Relaxed structures: Fm-3m KCl(100) on Fm-3m LiI(100)

1 cell of KCl(100) on 1 of LiI(100), with [01-1] along [011]; the film is strained by −4.3% and −4.3% in the plane and +0.8% along its normal. The learned potential PET-MAD placed the film on the substrate, for up to three pairs of terminations. DFT then relaxed up to 6 Å on each side of the interface, with the rest of the substrate held and the rest of the film rigid, and the same atoms of each slab alone.

The interface (6 Cl, 7 I, 6 K and 7 Li atoms), relaxed in r2SCAN+rVV10:
26
Lattice="4.2215 0 0 0 4.2215 0 0 0 50.4" pbc="T T F"
I 2.116 2.107 6.854
Li 0.005 0.001 7.12
Li 2.124 2.118 9.783
I 0.003 4.219 9.914
Li 0 0 12.833
I 2.111 2.111 12.833
I 0 0 15.818
Li 2.111 2.111 15.818
Li 0 0 18.803
I 2.111 2.111 18.803
Li 2.106 2.109 21.737
I 4.218 4.22 21.771
I 2.09 2.103 24.677
Li 4.196 4.213 24.91
Cl 4.187 4.209 27.729
K 2.075 2.098 27.967
Cl 2.058 2.089 31.04
K 4.169 4.2 30.98
K 2.052 2.086 34.153
Cl 4.163 4.196 34.153
Cl 2.052 2.086 37.299
K 4.163 4.196 37.299
K 2.059 2.09 40.448
Cl 4.168 4.2 40.448
Cl 2.052 2.088 43.597
K 4.163 4.199 43.574

The strained slab of Fm-3m KCl(100) alone (6 Cl and 6 K atoms), relaxed in r2SCAN+rVV10:
12
Lattice="4.2215 0 0 0 4.2215 0 0 0 28.8" pbc="T T F"
Cl 4.161 4.197 6.53
K 2.051 2.087 6.555
Cl 2.043 2.079 9.678
K 4.154 4.191 9.676
K 2.043 2.08 12.827
Cl 4.154 4.191 12.827
Cl 2.043 2.08 15.973
K 4.154 4.191 15.973
K 2.049 2.085 19.121
Cl 4.159 4.195 19.121
K 4.154 4.193 22.247
Cl 2.043 2.083 22.27
